Relaxed crystal structures

U3B2N3 (Cmmm), relaxed in r2SCAN:
{"group": "Cmmm", "cell": {"a": 3.329, "b": 17.024, "c": 3.607}, "sites": [["U", "2a", 0, 0, 0], ["U", "4j", 0, 0.346, 0.5], ["B", "4i", 0, 0.2264, 0], ["N", "2c", 0.5, 0, 0.5], ["N", "4i", 0, 0.1383, 0]]}

CrU2N3 (Immm), relaxed in PBE:
{"group": "Immm", "cell": {"a": 3.719, "b": 3.291, "c": 12.291}, "sites": [["U", "4i", 0, 0, 0.3547], ["Cr", "2a", 0, 0, 0], ["N", "4i", 0, 0, 0.1688], ["N", "2b", 0.5, 0, 0]]}

U2AsN2 (P-3m1), relaxed in r2SCAN:
{"group": "P-3m1", "cell": {"a": 3.84, "c": 6.803}, "sites": [["U", "2d", "1/3", "2/3", 0.2915], ["N", "2d", "1/3", "2/3", 0.6265], ["As", "1a", 0, 0, 0]]}

U3AsN4 (R-3m), relaxed in r2SCAN:
{"group": "R-3m", "cell": {"a": 3.788, "c": 29.738}, "sites": [["U", "3a", 0, 0, 0], ["U", "6c", 0, 0, 0.2343], ["N", "6c", 0, 0, 0.083], ["N", "6c", 0, 0, 0.3064], ["As", "3b", 0, 0, 0.5]]}

U2SbN2 (I4/mmm), relaxed in r2SCAN:
{"group": "I4/mmm", "cell": {"a": 3.897, "c": 12.39}, "sites": [["U", "4e", 0, 0, 0.3419], ["N", "4d", 0, 0.5, 0.25], ["Sb", "2a", 0, 0, 0]]}

U3AsN4 (P4/mmm), relaxed in r2SCAN:
{"group": "P4/mmm", "cell": {"a": 3.775, "c": 8.62}, "sites": [["As", "1a", 0, 0, 0], ["U", "2h", 0.5, 0.5, 0.2117], ["U", "1b", 0, 0, 0.5], ["N", "4i", 0, 0.5, 0.3415]]}

U3GeN4 (P4/mmm), relaxed in r2SCAN:
{"group": "P4/mmm", "cell": {"a": 3.794, "c": 8.647}, "sites": [["Ge", "1a", 0, 0, 0], ["U", "2h", 0.5, 0.5, 0.2154], ["U", "1b", 0, 0, 0.5], ["N", "4i", 0, 0.5, 0.3426]]}

U7As2N10 (P-3m1), relaxed in r2SCAN:
{"group": "P-3m1", "cell": {"a": 3.778, "c": 22.84}, "sites": [["U", "1a", 0, 0, 0], ["U", "2d", "1/3", "2/3", 0.1292], ["U", "2c", 0, 0, 0.3057], ["U", "2d", "1/3", "2/3", 0.435], ["As", "2d", "1/3", "2/3", 0.782], ["N", "2d", "1/3", "2/3", 0.0353], ["N", "2c", 0, 0, 0.1086], ["N", "2d", "1/3", "2/3", 0.3276], ["N", "2c", 0, 0, 0.399], ["N", "2d", "1/3", "2/3", 0.5333]]}
